Relaxed structures from a DFT study of N on B's site in free-standing monolayer h-BN

They can include metastable forms and reference structures, such as a clean host or a free molecule. Learned potentials proposed many of the starting structures, and made any amorphous part.

A slab (B80N82, charge -2), relaxed in HSE06:
162
Lattice="22.4557 0 0 -11.2278 19.4472 0 0 0 16" pbc="T T F"
N 9.86 18.657 6.962
B 9.93 17.37 7.446
B 8.78 19.362 7.446
N 8.697 16.556 7.709
B 7.469 17.277 7.75
N 7.458 18.701 7.708
N 17.482 1.421 7.82
N 20.005 1.375 7.792
B 18.779 2.098 7.849
N 9.972 14.429 7.822
B 8.717 15.152 7.817
N 11.193 16.637 7.793
B 6.253 19.42 7.815
N 14.979 1.432 7.928
B 16.251 2.138 7.886
N 16.237 3.588 7.915
N 18.743 3.563 7.939
B 14.996 4.309 7.943
B 17.504 4.286 7.934
B 11.23 10.832 7.946
N 8.73 12.256 7.931
N 11.226 12.267 7.917
B 7.478 12.976 7.944
B 9.977 13.004 7.888
B 12.464 13.016 7.936
N 7.467 14.401 7.9
N 12.457 14.45 7.941
B 6.224 15.123 7.916
B 11.206 15.214 7.85
N 6.208 16.549 7.865
B 4.981 17.276 7.915
N 4.977 18.713 7.898
B 3.749 19.436 7.941
N 12.482 1.439 8.019
B 13.741 2.153 7.972
N 11.239 3.604 8.048
N 13.736 3.598 7.968
B -2.452 4.261 7.992
B 12.492 4.32 8.003
N -2.476 5.73 7.998
N 17.484 5.743 7.952
N 12.488 5.765 7.993
N 14.985 5.757 7.951
B -3.72 6.453 7.975
B -1.238 6.455 8.043
B 11.24 6.489 8.017
B 13.739 6.483 7.966
B 16.24 6.469 7.95
N -3.735 7.908 7.981
N -1.245 7.909 8.037
N 11.236 7.932 7.994
N 13.731 7.928 7.96
N 16.227 7.918 7.954
B -4.981 8.635 7.969
B -2.491 8.629 8.009
B 14.98 8.649 7.954
B 9.987 8.658 8.005
B 12.484 8.657 7.967
N -4.991 10.083 7.976
N -2.498 10.077 8.014
N 7.487 10.091 8.022
N 9.984 10.097 7.971
N 12.478 10.099 7.952
N 14.971 10.093 7.955
B -6.24 10.816 7.969
B -3.746 10.802 8
B -1.253 10.796 8.037
B 6.235 10.808 8.03
B 8.735 10.823 7.975
B 13.722 10.83 7.952
N -3.75 12.245 8.014
N -1.257 12.239 8.043
N 3.731 12.237 8.046
N 6.229 12.242 7.998
N -6.247 12.258 7.982
N 13.715 12.27 7.954
B -7.499 12.999 7.976
B -5 12.975 8.009
B -2.505 12.964 8.037
B 2.485 12.958 8.048
B 4.981 12.962 8.011
N -7.504 14.438 7.999
N -5.001 14.414 8.037
N 2.479 14.396 8.037
N 4.971 14.394 7.983
B -6.256 15.148 8.043
B 1.237 15.12 8.047
B 3.731 15.119 8.001
B -8.763 15.193 7.993
N 1.235 16.56 8.043
N 3.723 16.555 7.981
B 2.488 17.28 8.008
N 2.488 18.72 7.995
B 1.25 19.443 8.027
B 9.98 0 8.099
N 9.988 1.442 8.103
B 21.27 2.033 8.076
B 8.739 2.163 8.148
B 11.238 2.16 8.058
N -1.214 3.539 8.06
N 8.745 3.607 8.143
B 0.007 4.28 8.134
B 9.991 4.325 8.086
N 0.007 5.743 8.1
N 7.496 5.77 8.144
N 9.992 5.769 8.064
B 1.246 6.464 8.126
B 6.243 6.487 8.15
B 8.741 6.49 8.087
N 1.247 7.914 8.097
N 3.744 7.922 8.126
N 6.243 7.929 8.106
N 8.741 7.932 8.051
B -0.002 8.629 8.063
B 2.491 8.634 8.102
B 4.99 8.643 8.102
B 7.49 8.653 8.061
N -0.006 10.075 8.055
N 2.489 10.077 8.08
N 4.987 10.083 8.068
B 1.24 10.796 8.065
B 3.736 10.799 8.066
N 1.237 12.237 8.058
B -0.01 12.959 8.053
N -2.505 14.404 8.055
N -0.012 14.4 8.057
B -3.756 15.131 8.062
B -1.258 15.124 8.064
N -8.77 16.626 8.061
N -6.251 16.581 8.1
N -3.751 16.57 8.096
N -1.256 16.564 8.078
B -7.517 17.313 8.134
B -5.007 17.295 8.125
B -2.505 17.287 8.1
B -0.007 17.283 8.063
B 12.395 17.404 8.077
N -2.495 18.728 8.124
N -0.003 18.725 8.065
B 4.98 0.006 8.243
B 7.481 0.002 8.168
N 7.496 1.445 8.193
N 1.263 3.593 8.229
N 6.252 3.609 8.244
B 2.496 4.309 8.243
B 7.493 4.326 8.179
N 2.501 5.76 8.179
N 4.999 5.769 8.195
B 3.743 6.478 8.169
N -7.485 18.745 8.229
N -4.989 18.733 8.178
N 5.007 1.449 8.312
B 6.241 2.163 8.252
N 3.758 3.611 8.312
B 4.994 4.323 8.253
B 2.479 0.012 8.402
B 1.25 2.141 8.402
B 3.745 2.162 8.385
N 0.053 1.4 8.459
N 2.526 1.458 8.504
N -9.989 18.793 8.459
N 0.129 0.074 9.038

A slab (B80N82, charge +2), relaxed in rev-vdW-DF2:
162
Lattice="22.5838 0 0 -11.2919 19.5581 0 0 0 16" pbc="T T F"
N 0 0 7.992
B 2.517 0.031 7.998
B 5.017 0.006 8.003
B 7.528 0.003 8.006
B 10.037 0.002 8.004
B 12.547 0.002 7.996
B 15.056 0.003 7.988
B 17.566 0.006 7.983
B 20.067 0.031 7.986
N 0 1.363 7.994
N 5.016 1.449 8.006
N 7.526 1.45 8.011
N 10.037 1.45 8.011
N 12.547 1.45 8.005
N 15.058 1.45 7.997
N 17.568 1.449 7.991
N 2.513 1.451 7.999
N 20.071 1.451 7.991
B 1.286 2.164 7.998
B 3.789 2.188 8.004
B 6.285 2.178 8.011
B 8.787 2.176 8.015
B 11.292 2.175 8.013
B 13.797 2.176 8.006
B 16.299 2.178 7.998
B 18.794 2.188 7.994
B 21.298 2.164 7.995
N -1.243 3.587 7.999
N 1.243 3.587 8
N 3.763 3.619 8.006
N 6.273 3.622 8.015
N 8.782 3.622 8.021
N 11.292 3.622 8.02
N 13.801 3.622 8.015
N 16.311 3.622 8.008
N 18.821 3.619 8.002
B 0 4.342 8.001
B 2.514 4.342 8.004
B 7.534 4.35 8.02
B 10.039 4.348 8.022
B 12.545 4.348 8.02
B 15.05 4.35 8.015
B 20.07 4.342 8.003
B 5.029 4.354 8.012
B 17.555 4.354 8.008
N -2.505 5.779 8.008
N 0 5.774 8.003
N 2.505 5.779 8.004
N 5.019 5.793 8.012
N 7.528 5.795 8.021
N 10.037 5.795 8.024
N 12.546 5.795 8.023
N 15.056 5.795 8.021
N 17.565 5.793 8.015
B -1.257 6.516 8.006
B 1.257 6.516 8.003
B 3.767 6.517 8.007
B 6.278 6.522 8.016
B 8.785 6.52 8.023
B 11.292 6.519 8.023
B 13.799 6.52 8.023
B 16.306 6.522 8.021
B 18.817 6.517 8.013
N -3.763 7.961 8.016
N -1.254 7.957 8.006
N 1.254 7.957 8.001
N 3.763 7.961 8.004
N 6.274 7.967 8.013
N 8.783 7.968 8.021
N 11.292 7.968 8.024
N 13.801 7.968 8.025
N 16.31 7.967 8.024
B -2.511 8.69 8.011
B 0 8.689 8.002
B 2.511 8.69 8
B 5.02 8.691 8.005
B 7.53 8.692 8.015
B 10.038 8.69 8.021
B 12.546 8.69 8.024
B 15.054 8.692 8.025
B 17.563 8.691 8.02
N -5.02 10.14 8.019
N -2.51 10.137 8.009
N 0 10.135 7.999
N 2.51 10.137 7.995
N 5.02 10.14 7.998
N 7.529 10.141 8.008
N 10.037 10.141 8.017
N 12.546 10.141 8.023
N 15.055 10.141 8.024
B -3.765 10.865 8.013
B -1.255 10.864 8.002
B 1.255 10.864 7.994
B 3.765 10.865 7.992
B 6.275 10.865 7.998
B 8.783 10.86 8.008
B 11.292 10.858 8.017
B 13.801 10.86 8.022
B 16.309 10.865 8.02
N -6.279 12.319 8.016
N -3.768 12.316 8.009
N -1.256 12.313 7.998
N 1.256 12.313 7.989
N 3.768 12.316 7.985
N 6.279 12.319 7.989
N 8.784 12.316 7.999
N 11.292 12.315 8.01
N 13.799 12.316 8.016
B -5.021 13.039 8.011
B -2.511 13.039 8.002
B 0 13.039 7.991
B 2.511 13.039 7.984
B 5.021 13.039 7.983
B 7.531 13.038 7.99
B 10.036 13.026 8
B 12.548 13.026 8.01
B 15.053 13.038 8.014
N -7.54 14.499 8.008
N -5.028 14.493 8.006
N -2.514 14.49 7.999
N 0 14.489 7.988
N 2.514 14.49 7.979
N 5.028 14.493 7.977
N 7.54 14.499 7.982
N 10.039 14.49 7.992
N 12.545 14.49 8.003
B -6.278 15.212 8.005
B -3.767 15.213 8.002
B -1.256 15.213 7.993
B 1.256 15.213 7.983
B 3.767 15.213 7.976
B 6.278 15.212 7.977
B 8.788 15.21 7.985
B 11.292 15.182 7.995
B 13.795 15.21 8.003
N -8.807 16.688 7.999
N -6.291 16.671 8.002
N -3.774 16.666 8
N -1.258 16.664 7.993
N 1.258 16.664 7.984
N 3.774 16.666 7.976
N 6.291 16.671 7.975
N 8.807 16.688 7.981
N 11.292 16.657 7.991
B -7.532 17.387 8
B -5.021 17.389 8.002
B -2.511 17.387 7.999
B 0 17.387 7.991
B 2.511 17.387 7.982
B 5.021 17.389 7.976
B 7.532 17.387 7.978
B 10.06 17.363 7.986
B 12.523 17.363 7.995
N -7.564 18.842 8
N -5.034 18.838 8.003
N -2.516 18.836 8.003
N 0 18.836 7.996
N 2.516 18.836 7.987
N 5.034 18.838 7.981
N 7.564 18.842 7.981
N -10.112 18.877 7.994
N 10.112 18.877 7.987

A slab (B80N82, charge +1, net moment 1 μB), relaxed in rev-vdW-DF2:
162
Lattice="22.5838 0 0 -11.2919 19.5581 0 0 0 16" pbc="T T F"
N 0 0 7.936
B 2.504 0.022 8.033
B 15.059 0.002 8.039
B 17.573 0.004 8.028
B 20.08 0.022 8.017
N 0 1.391 8.022
N 2.51 1.449 8.02
N 5.015 1.449 8.043
N 12.548 1.449 8.05
N 15.059 1.449 8.039
N 17.569 1.449 8.026
N 20.073 1.449 8.009
B 1.271 2.157 8.024
B 3.778 2.181 8.031
B 6.278 2.176 8.046
B 13.8 2.174 8.045
B 16.306 2.176 8.034
B 18.806 2.181 8.02
B 21.313 2.157 8.02
N -1.244 3.593 8.032
N 1.244 3.593 8.032
N 3.762 3.619 8.032
N 6.272 3.621 8.041
N 8.782 3.622 8.048
N 11.292 3.622 8.049
N 13.802 3.622 8.045
N 16.312 3.621 8.036
N 18.822 3.619 8.028
B 0 4.339 8.034
B 2.509 4.338 8.032
B 5.023 4.349 8.036
B 7.531 4.348 8.043
B 10.038 4.347 8.047
B 12.546 4.347 8.047
B 15.053 4.348 8.042
B 17.561 4.349 8.035
B 20.075 4.338 8.033
N -2.505 5.781 8.039
N 0 5.779 8.037
N 2.505 5.781 8.033
N 5.018 5.792 8.034
N 7.527 5.795 8.038
N 10.037 5.795 8.043
N 12.547 5.795 8.046
N 15.056 5.795 8.045
N 17.566 5.792 8.042
B -3.764 6.515 8.043
B -1.255 6.514 8.04
B 1.255 6.514 8.036
B 3.764 6.515 8.033
B 6.275 6.52 8.034
B 8.784 6.52 8.039
B 11.292 6.519 8.043
B 13.8 6.52 8.046
B 16.309 6.52 8.046
N -3.763 7.962 8.048
N -1.254 7.959 8.044
N 1.254 7.959 8.037
N 3.763 7.962 8.032
N 6.273 7.967 8.032
N 8.783 7.968 8.035
N 11.292 7.968 8.041
N 13.801 7.968 8.047
N 16.311 7.967 8.05
B -2.509 8.69 8.048
B 0 8.689 8.042
B 2.509 8.69 8.035
B 5.019 8.691 8.031
B 7.529 8.692 8.032
B 10.038 8.691 8.036
B 12.546 8.691 8.043
B 15.055 8.692 8.05
N 0 10.137 8.044
N 2.51 10.138 8.036
N 5.02 10.141 8.032
N 7.529 10.142 8.031
N 10.037 10.142 8.033
N 12.546 10.142 8.042
B 1.255 10.864 8.041
B 3.765 10.865 8.034
B 6.275 10.866 8.031
B 8.783 10.864 8.03
B 11.292 10.862 8.036
B 13.801 10.864 8.047
N 1.256 12.314 8.044
N 3.767 12.316 8.035
N 6.278 12.319 8.032
N 8.784 12.317 8.028
N 11.292 12.316 8.033
N 13.799 12.317 8.047
B 2.511 13.039 8.04
B 5.021 13.04 8.033
B 7.531 13.041 8.029
B 10.037 13.033 8.028
B 12.547 13.033 8.038
N 2.513 14.49 8.042
N 5.026 14.492 8.033
N 7.538 14.498 8.028
N 10.039 14.491 8.023
N 12.545 14.491 8.035
B 1.256 15.213 8.048
B 3.767 15.214 8.038
B 6.278 15.215 8.031
B 8.79 15.216 8.025
B 11.292 15.196 8.023
B 13.794 15.216 8.046
N -8.803 16.684 8.047
N 1.257 16.663 8.05
N 3.772 16.665 8.038
N 6.287 16.669 8.03
N 8.803 16.684 8.025
N 11.292 16.659 8.013
B 2.512 17.387 8.044
B 5.023 17.388 8.034
B 7.535 17.389 8.027
B 10.059 17.379 8.018
B 12.525 17.379 8.029
N 2.515 18.836 8.045
N 5.033 18.837 8.034
N 7.558 18.839 8.026
N -10.087 18.862 8.029
N 10.087 18.862 8.019
B 5.011 0.004 8.051
B 7.524 0.002 8.058
B 10.036 0.001 8.058
B 12.548 0.001 8.05
N 7.525 1.449 8.054
N 10.036 1.449 8.055
B 8.784 2.174 8.053
B 11.292 2.174 8.052
B -5.019 8.691 8.052
N -5.02 10.141 8.056
N -2.51 10.138 8.053
N 15.055 10.142 8.052
B -6.275 10.866 8.056
B -3.765 10.865 8.057
B -1.255 10.864 8.051
N -6.278 12.319 8.059
N -3.767 12.316 8.061
N -1.256 12.314 8.054
B -7.531 13.041 8.054
B -5.021 13.04 8.062
B -2.511 13.039 8.06
B 0 13.039 8.05
N -7.538 14.498 8.055
N -5.026 14.492 8.064
N -2.513 14.49 8.062
N 0 14.489 8.053
B -6.278 15.215 8.061
B -3.767 15.214 8.064
B -1.256 15.213 8.059
N -6.287 16.669 8.061
N -3.772 16.665 8.063
N -1.257 16.663 8.06
B -7.535 17.389 8.054
B -5.023 17.388 8.061
B -2.512 17.387 8.062
B 0 17.386 8.055
N -7.558 18.839 8.05
N -5.033 18.837 8.058
N -2.515 18.836 8.06
N 0 18.835 8.055

A slab (B80N82), relaxed in rev-vdW-DF2:
162
Lattice="22.5838 0 0 -11.2919 19.5581 0 0 0 16" pbc="T T F"
B 7.519 0 7.717
B 10.035 -0.001 7.695
B 12.549 -0.001 7.695
B 15.065 0 7.719
N 7.524 1.448 7.738
N 10.036 1.448 7.714
N 12.548 1.448 7.715
N 15.06 1.448 7.74
B 8.78 2.172 7.733
B 11.292 2.172 7.722
B 13.804 2.172 7.734
N 8.781 3.621 7.748
N 11.292 3.621 7.738
N 13.803 3.621 7.748
B 10.036 4.345 7.747
B 12.547 4.345 7.747
N -2.504 5.782 7.745
N 0 5.782 7.73
N 2.504 5.782 7.745
B -3.759 6.512 7.745
B -1.253 6.51 7.728
B 1.253 6.51 7.728
B 3.759 6.512 7.744
N -3.762 7.963 7.729
N -1.254 7.961 7.714
N 1.254 7.961 7.713
N 3.762 7.963 7.728
N 6.272 7.967 7.744
N 16.312 7.967 7.745
B -5.017 8.691 7.732
B -2.508 8.688 7.715
B 0 8.688 7.706
B 2.508 8.688 7.714
B 5.017 8.691 7.731
B 7.527 8.693 7.749
B 15.057 8.693 7.75
N -5.019 10.141 7.721
N -2.509 10.139 7.702
N 0 10.138 7.693
N 2.509 10.139 7.701
N 5.019 10.141 7.72
N 7.528 10.143 7.746
N 15.056 10.143 7.747
B -6.274 10.868 7.731
B -3.764 10.866 7.705
B -1.255 10.864 7.689
B 1.255 10.864 7.689
B 3.764 10.866 7.704
B 6.274 10.868 7.73
N -6.277 12.319 7.725
N -3.766 12.316 7.693
N -1.255 12.314 7.676
N 1.255 12.314 7.676
N 3.766 12.316 7.692
N 6.277 12.319 7.724
B -7.532 13.046 7.745
B -5.022 13.042 7.704
B -2.511 13.04 7.678
B 0 13.039 7.669
B 2.511 13.04 7.677
B 5.022 13.042 7.703
B 7.532 13.046 7.745
N -7.537 14.498 7.743
N -5.024 14.492 7.696
N -2.512 14.489 7.669
N 0 14.488 7.66
N 2.512 14.489 7.669
N 5.025 14.492 7.695
N 7.537 14.498 7.743
B -6.28 15.218 7.716
B -3.768 15.214 7.68
B -1.256 15.213 7.662
B 1.256 15.213 7.662
B 3.768 15.214 7.68
B 6.28 15.218 7.716
N -6.285 16.667 7.715
N -3.771 16.663 7.682
N -1.257 16.662 7.664
N 1.257 16.662 7.664
N 3.771 16.663 7.682
N 6.285 16.667 7.716
B -7.541 17.393 7.745
B -5.028 17.388 7.703
B -2.514 17.386 7.677
B 0 17.385 7.668
B 2.514 17.386 7.678
B 5.028 17.388 7.705
B 7.542 17.393 7.746
N -5.033 18.836 7.722
N -2.515 18.835 7.692
N 0 18.834 7.681
N 2.515 18.835 7.693
N 5.033 18.836 7.724
B 2.479 0.011 7.844
B 5 0.001 7.759
B 17.583 0.001 7.761
B 20.104 0.011 7.845
N 5.013 1.447 7.795
N 17.571 1.447 7.797
B 1.249 2.142 7.847
B 21.335 2.142 7.847
B 3.761 2.171 7.839
B 6.269 2.171 7.77
B 16.315 2.171 7.771
B 18.823 2.171 7.84
N -1.245 3.595 7.771
N 1.245 3.595 7.771
N 3.76 3.617 7.803
N 6.27 3.62 7.775
N 16.314 3.62 7.777
N 18.824 3.617 7.804
B -2.501 4.33 7.773
B 0 4.331 7.753
B 2.501 4.33 7.773
B 5.015 4.343 7.779
B 7.526 4.345 7.76
B 15.058 4.345 7.761
B 17.569 4.343 7.78
N 5.016 5.792 7.758
N 7.526 5.794 7.758
N 10.037 5.795 7.755
N 12.547 5.795 7.756
N 15.058 5.794 7.759
N 17.568 5.792 7.759
B 6.271 6.518 7.754
B 8.781 6.519 7.757
B 11.292 6.519 7.758
B 13.802 6.519 7.757
B 16.313 6.518 7.755
N 8.782 7.968 7.757
N 11.292 7.969 7.763
N 13.802 7.968 7.757
B 10.037 8.694 7.763
B 12.547 8.694 7.763
N 10.037 10.143 7.769
N 12.547 10.143 7.769
B 8.783 10.868 7.761
B 11.292 10.868 7.778
B 13.801 10.868 7.761
N 8.784 12.318 7.766
N 11.292 12.318 7.795
N 13.8 12.318 7.767
B 10.038 13.043 7.793
B 12.546 13.043 7.793
N 10.039 14.493 7.816
N 12.545 14.493 7.816
B -8.792 15.227 7.776
B 8.792 15.227 7.777
N -8.801 16.682 7.772
N 8.801 16.683 7.772
N -7.556 18.838 7.762
N 7.556 18.839 7.764
N 0 1.401 7.86
N 2.509 1.448 7.902
N 20.075 1.448 7.903
B 11.292 15.216 7.854
N 11.292 16.662 7.912
B 10.061 17.406 7.851
B 12.523 17.405 7.851
N -10.079 18.858 7.859
N 10.079 18.858 7.86
N 0 0 8.34

A slab (B80N82, charge -1, net moment 1 μB), relaxed in rev-vdW-DF2:
162
Lattice="22.5838 0 0 -11.2919 19.5581 0 0 0 16" pbc="T T F"
N 9.953 18.785 7.248
B 9.997 17.434 7.58
B 8.805 19.499 7.58
N 8.75 16.643 7.693
B 7.508 17.374 7.7
N 7.496 18.815 7.693
N 5 14.476 7.842
N 7.51 14.479 7.823
B 6.258 15.205 7.806
B 8.765 15.221 7.794
N 3.745 16.65 7.843
N 6.246 16.645 7.764
B 5.005 17.375 7.806
N 5.003 18.822 7.824
B 6.273 19.538 7.794
N 12.551 1.447 7.931
N 15.061 1.442 7.895
N 17.576 1.434 7.854
N 20.104 1.4 7.883
B 18.86 2.129 7.912
B 13.813 2.168 7.925
B 16.331 2.157 7.9
N 13.812 3.619 7.949
N 5.015 10.139 7.941
N 7.529 10.146 7.93
N 10.04 10.151 7.948
B 3.757 10.86 7.936
B 6.27 10.867 7.918
B 8.784 10.878 7.924
N 1.243 12.307 7.94
N 3.752 12.307 7.907
N 6.264 12.31 7.884
N 8.78 12.322 7.894
B 2.498 13.032 7.912
B 5.008 13.033 7.877
B 7.519 13.042 7.867
B 10.034 13.064 7.899
N -0.012 14.482 7.941
N 2.494 14.478 7.891
N 10.03 14.504 7.853
B 1.243 15.206 7.912
B 3.75 15.204 7.856
B 11.274 15.269 7.911
N 1.242 16.654 7.908
N 11.264 16.711 7.883
B -0.008 17.382 7.937
B 2.499 17.378 7.878
N -0.004 18.831 7.942
N 2.501 18.828 7.885
B 3.763 19.549 7.868
B 1.254 19.555 7.919
B 7.529 0.004 8.029
B 10.037 0 7.972
N 7.54 1.454 8.037
N 10.044 1.45 7.979
B 8.792 2.177 8.008
B 11.301 2.173 7.958
N 8.794 3.627 8.008
N 11.302 3.624 7.965
N 16.324 3.611 7.953
N 18.841 3.592 7.991
B -2.481 4.301 8.023
B 12.559 4.346 7.962
B 15.073 4.338 7.964
B 17.59 4.321 7.985
B 7.539 4.353 8.028
B 10.048 4.35 7.983
N -2.495 5.767 8.028
N 5.029 5.803 8.037
N 7.538 5.802 8.007
N 10.047 5.801 7.978
N 12.556 5.797 7.974
N 15.067 5.791 7.988
N 17.578 5.779 8.008
B -3.749 6.497 8.021
B -1.248 6.499 8.037
B 1.255 6.507 8.039
B 3.768 6.518 8.029
B 6.281 6.525 8.008
B 8.792 6.527 7.983
B 11.302 6.525 7.974
B 13.813 6.52 7.986
B 16.325 6.509 8.004
N -3.759 7.955 8.027
N -1.254 7.955 8.025
N 1.253 7.96 8.009
N 3.765 7.968 7.995
N 6.278 7.973 7.978
N 8.789 7.976 7.964
N 11.299 7.976 7.974
N 13.807 7.972 7.996
N 16.316 7.964 8.014
B -5.013 8.686 8.023
B -2.508 8.681 8.024
B -0.003 8.681 8.007
B 2.506 8.686 7.988
B 5.019 8.693 7.971
B 7.532 8.7 7.957
B 10.044 8.704 7.961
B 12.553 8.703 7.986
B 15.062 8.696 8.009
N -5.021 10.14 8.027
N -2.514 10.134 8.017
N -0.006 10.133 7.986
N 2.503 10.135 7.96
N 15.055 10.148 8.014
N 12.548 10.153 7.988
B -6.276 10.874 8.023
B -3.768 10.863 8.021
B -1.261 10.858 7.994
B 1.247 10.858 7.962
B 11.293 10.885 7.963
B 13.8 10.883 8.003
N -6.283 12.325 8.026
N -3.772 12.314 8.017
N -1.264 12.309 7.979
N 11.289 12.332 7.952
N 13.794 12.334 8.007
B -5.028 13.046 8.024
B -2.519 13.037 7.994
B -0.01 13.033 7.953
B -7.54 13.063 8.02
B 12.537 13.073 7.984
N -7.545 14.514 8.028
N -5.03 14.494 8.025
N -2.52 14.486 7.987
N 12.531 14.521 7.991
B -6.288 15.228 8.036
B -3.775 15.215 8.007
B -1.265 15.209 7.962
B -8.807 15.259 8.022
N -3.772 16.664 8.009
N -1.264 16.658 7.961
B -5.029 17.392 8.039
B -2.517 17.386 7.988
N -2.509 18.835 7.995
B 5.02 0.01 8.101
N 5.039 1.459 8.131
B 21.366 2.086 8.076
B 6.286 2.18 8.079
N -1.227 3.571 8.061
N 1.272 3.617 8.119
N 3.783 3.635 8.131
N 6.288 3.631 8.068
B 0.009 4.318 8.083
B 2.518 4.343 8.101
B 5.03 4.354 8.079
N 0.006 5.778 8.055
N 2.516 5.794 8.052
N -8.813 16.71 8.06
N -6.285 16.674 8.054
B -7.548 17.407 8.082
B 12.489 17.46 8.075
N -5.016 18.84 8.052
N -7.524 18.851 8.118
B 2.519 0.029 8.24
B 1.285 2.167 8.24
B 3.786 2.186 8.193
N 0.067 1.42 8.31
N 2.551 1.473 8.3
N -10.028 18.906 8.31
N 0.095 0.055 8.752

A slab (B80N82, charge -2), relaxed in rev-vdW-DF2:
162
Lattice="22.5838 0 0 -11.2919 19.5581 0 0 0 16" pbc="T T F"
N 9.941 18.778 7.141
B 9.994 17.447 7.541
B 8.815 19.489 7.541
N 8.749 16.646 7.712
B 7.508 17.373 7.73
N 7.498 18.812 7.712
B 8.765 15.227 7.821
N 6.244 16.644 7.815
B 6.278 19.535 7.822
N 15.063 1.441 7.934
N 17.579 1.432 7.87
N 20.112 1.392 7.88
B 18.87 2.121 7.926
B 16.335 2.155 7.928
N 6.263 12.31 7.948
N 8.78 12.324 7.933
B 5.007 13.033 7.949
B 7.519 13.044 7.917
B 10.034 13.069 7.927
N 4.999 14.476 7.914
N 7.509 14.481 7.869
N 10.03 14.508 7.869
B 3.749 15.203 7.933
B 6.257 15.205 7.864
B 11.272 15.281 7.926
N 3.744 16.649 7.915
N 11.261 16.722 7.88
B 5.005 17.374 7.864
N 2.501 18.827 7.95
N 5.003 18.821 7.87
B 3.764 19.548 7.918
B 10.037 0 8.048
N 10.044 1.45 8.048
N 12.552 1.446 7.991
B 11.301 2.173 8.021
B 13.814 2.167 7.972
N 11.302 3.624 8.025
N 13.813 3.619 7.993
N 16.326 3.609 7.983
N 18.844 3.587 8.024
B 12.56 4.346 8.013
B 15.075 4.336 8.002
B 17.594 4.317 8.021
B 10.048 4.35 8.046
N 10.047 5.801 8.039
N 12.557 5.797 8.024
N 15.068 5.79 8.03
B 8.791 6.527 8.045
B 11.302 6.525 8.029
B 13.814 6.52 8.032
N 6.278 7.973 8.047
N 8.789 7.976 8.024
N 11.299 7.976 8.023
N 13.808 7.972 8.044
B 5.018 8.692 8.046
B 7.532 8.7 8.02
B 10.043 8.704 8.012
B 12.553 8.703 8.032
N 2.502 10.134 8.049
N 5.014 10.139 8.014
N 7.529 10.147 7.989
N 10.04 10.153 7.992
N 12.548 10.154 8.03
B 3.757 10.86 8.017
B 6.269 10.867 7.983
B 8.784 10.88 7.971
B 11.293 10.887 8.001
N 1.243 12.306 8.034
N 3.751 12.306 7.988
N 11.289 12.334 7.983
B -0.011 13.032 8.048
B 2.497 13.031 8
B 12.536 13.078 8.021
N -0.013 14.481 8.035
N 2.493 14.478 7.977
N 12.528 14.526 8.024
B 1.242 15.205 8
N 1.241 16.654 7.989
B -0.009 17.381 8.019
B 2.499 17.378 7.95
N -0.004 18.831 8.016
B 1.254 19.554 7.985
B 7.527 0.003 8.117
N 7.539 1.453 8.122
B 21.373 2.073 8.119
B 8.791 2.176 8.082
N -1.226 3.565 8.125
N 8.794 3.627 8.076
B -2.477 4.296 8.076
B 7.538 4.352 8.103
N -2.494 5.764 8.089
N 0.005 5.777 8.135
N 2.515 5.793 8.145
N 5.028 5.802 8.121
N 7.538 5.802 8.076
N 17.579 5.776 8.057
B -3.747 6.494 8.079
B -1.248 6.497 8.108
B 1.254 6.505 8.126
B 3.766 6.517 8.116
B 6.28 6.525 8.081
B 16.327 6.508 8.053
N -3.759 7.953 8.091
N -1.254 7.954 8.104
N 1.253 7.959 8.1
N 3.765 7.967 8.078
N 16.316 7.963 8.069
B -5.013 8.685 8.085
B -2.508 8.68 8.098
B -0.003 8.681 8.097
B 2.505 8.685 8.076
B 15.062 8.696 8.06
N -5.022 10.139 8.093
N -2.514 10.133 8.095
N -0.007 10.133 8.079
N 15.054 10.149 8.068
B -6.277 10.874 8.085
B -3.769 10.863 8.095
B -1.261 10.858 8.083
B 1.246 10.857 8.053
B 13.799 10.885 8.052
N -6.284 12.326 8.091
N -3.773 12.314 8.095
N -1.265 12.308 8.074
N 13.792 12.336 8.056
B -5.029 13.046 8.098
B -2.519 13.037 8.084
B -7.541 13.066 8.079
N -7.547 14.516 8.089
N -5.031 14.495 8.105
N -2.52 14.486 8.08
B -6.29 15.229 8.109
B -3.776 15.215 8.098
B -1.266 15.209 8.054
B -8.81 15.265 8.076
N -8.817 16.714 8.125
N -6.286 16.674 8.136
N -3.772 16.663 8.102
N -1.264 16.658 8.05
B -5.031 17.392 8.128
B -2.518 17.385 8.078
B 12.482 17.473 8.119
N -5.017 18.84 8.146
N -2.51 18.835 8.08
B 5.017 0.009 8.198
N 5.038 1.459 8.231
B 6.284 2.179 8.169
N 1.271 3.615 8.211
N 3.783 3.634 8.23
N 6.288 3.63 8.155
B 0.007 4.314 8.165
B 2.516 4.34 8.198
B 5.029 4.353 8.169
B -7.552 17.407 8.165
N -7.526 18.851 8.211
B 2.512 0.027 8.339
B 1.279 2.162 8.339
B 3.783 2.184 8.299
N 0.066 1.413 8.412
N 2.55 1.472 8.412
N -10.035 18.909 8.412
N 0.091 0.053 8.859
